Relaxed structures: PtTeS on PbI2

In the stack, the two sheets are strained by up to about 3% to share a cell.

The stack (I18Pb9Pt13S13Te13), relaxed in r2SCAN+rVV10:
66
Lattice="13.6184 0 0 -6.8092 11.7939 0 0 0 23.9294" pbc="T T F"
I -0.001 2.62 6.985
I 4.537 2.623 6.983
I 9.078 2.619 6.983
I -2.269 6.551 6.984
I 2.269 6.553 6.984
I 6.811 6.553 6.982
I -4.538 10.484 6.984
I 0 10.483 6.985
I 4.541 10.483 6.985
Pb -0.001 0.001 8.895
Pb 4.536 0.001 8.888
Pb 9.082 0.006 8.886
Pb -2.269 3.932 8.892
Pb 2.273 3.926 8.892
Pb 6.811 3.933 8.892
Pb 0 7.86 8.881
Pb 4.542 7.86 8.889
Pb 9.072 7.862 8.89
I 2.268 1.317 10.797
I 6.821 1.321 10.778
I 11.357 1.307 10.794
I -0.015 5.232 10.778
I 4.539 5.233 10.79
I 9.073 5.244 10.793
I -2.278 9.186 10.765
I 2.279 9.163 10.76
I 6.812 9.172 10.794
S 6.064 0.464 14.297
S 9.728 1.38 14.284
S -0.214 2.29 14.277
S 3.455 3.195 14.278
S 7.118 4.101 14.277
S -2.827 5.009 14.282
S 0.844 5.924 14.296
S 4.502 6.831 14.285
S 8.172 7.727 14.278
S -1.777 8.63 14.305
S 1.873 9.55 14.309
S 5.541 10.454 14.28
S -4.403 11.351 14.282
Pt 0.309 0.17 15.478
Pt 3.973 1.076 15.484
Pt 7.64 1.986 15.484
Pt 11.31 2.892 15.479
Pt 1.36 3.798 15.481
Pt 5.024 4.706 15.479
Pt 8.692 5.613 15.479
Pt -1.259 6.518 15.493
Pt 2.408 7.428 15.495
Pt 6.073 8.336 15.48
Pt -3.881 9.24 15.487
Pt -0.217 10.149 15.503
Pt 3.452 11.06 15.49
Te 11.837 0.778 16.912
Te 1.878 1.681 16.912
Te 5.543 2.591 16.913
Te 9.215 3.496 16.911
Te -0.735 4.396 16.916
Te 2.932 5.307 16.916
Te 6.597 6.219 16.909
Te -3.359 7.121 16.917
Te 0.311 8.028 16.926
Te 3.984 8.943 16.919
Te 7.641 9.849 16.912
Te -2.318 10.757 16.922
Te 1.358 11.668 16.922
